Relaxed structures: Fm-3m PtIn2(111) on Im-3m W(111)

1 cell of PtIn2(111) on 1 of W(111), with [01-1] along [10-1]; the film is strained by −1.1% and −1.1% in the plane and +1.5% along its normal. The learned potential PET-MAD placed the film on the substrate, for up to three pairs of terminations. DFT then relaxed up to 6 Å on each side of the interface, with the rest of the substrate held and the rest of the film rigid, and the same atoms of each slab alone.

The interface (8 In, 4 Pt and 13 W atoms), relaxed in r2SCAN+rVV10:
25
Lattice="4.4673 0 0 -2.2336 3.8688 0 0 0 38.4" pbc="T T F"
W -2.229 3.865 6.83
W 2.24 1.286 7.561
W 0.004 2.573 8.348
W -2.23 3.867 9.318
W 2.237 1.288 10.233
W 0.002 2.579 11.144
W 0 0 12.066
W 2.234 1.29 12.992
W -0.003 2.581 13.886
W 4.466 0.001 14.835
W 2.236 1.288 15.694
W -0.001 2.58 16.651
W -2.233 3.868 17.441
In 2.242 1.284 18.64
Pt 0.008 2.574 19.431
In -2.226 3.863 20.535
In -0.002 2.579 22.243
Pt 4.451 0.008 23.277
In 2.212 1.3 24.21
In 4.446 0.011 26.035
Pt 2.212 1.3 26.994
In -0.021 2.593 27.945
In 2.214 1.305 29.759
Pt -0.018 2.594 30.729
In 4.448 0.015 31.603

The strained slab of Fm-3m PtIn2(111) alone (8 In and 4 Pt atoms), relaxed in r2SCAN+rVV10:
12
Lattice="4.4673 0 0 -2.2336 3.8688 0 0 0 26.88" pbc="T T F"
In 2.226 1.289 6.918
Pt -0.034 2.594 7.868
In 4.427 0.018 8.808
In 0.022 2.562 10.61
Pt -2.225 3.859 11.577
In 2.226 1.289 12.521
In 2.226 3.868 14.346
Pt 2.226 1.289 15.305
In -0.007 2.582 16.256
In 2.228 1.294 18.07
Pt -0.005 2.582 19.04
In 4.462 0.004 19.914
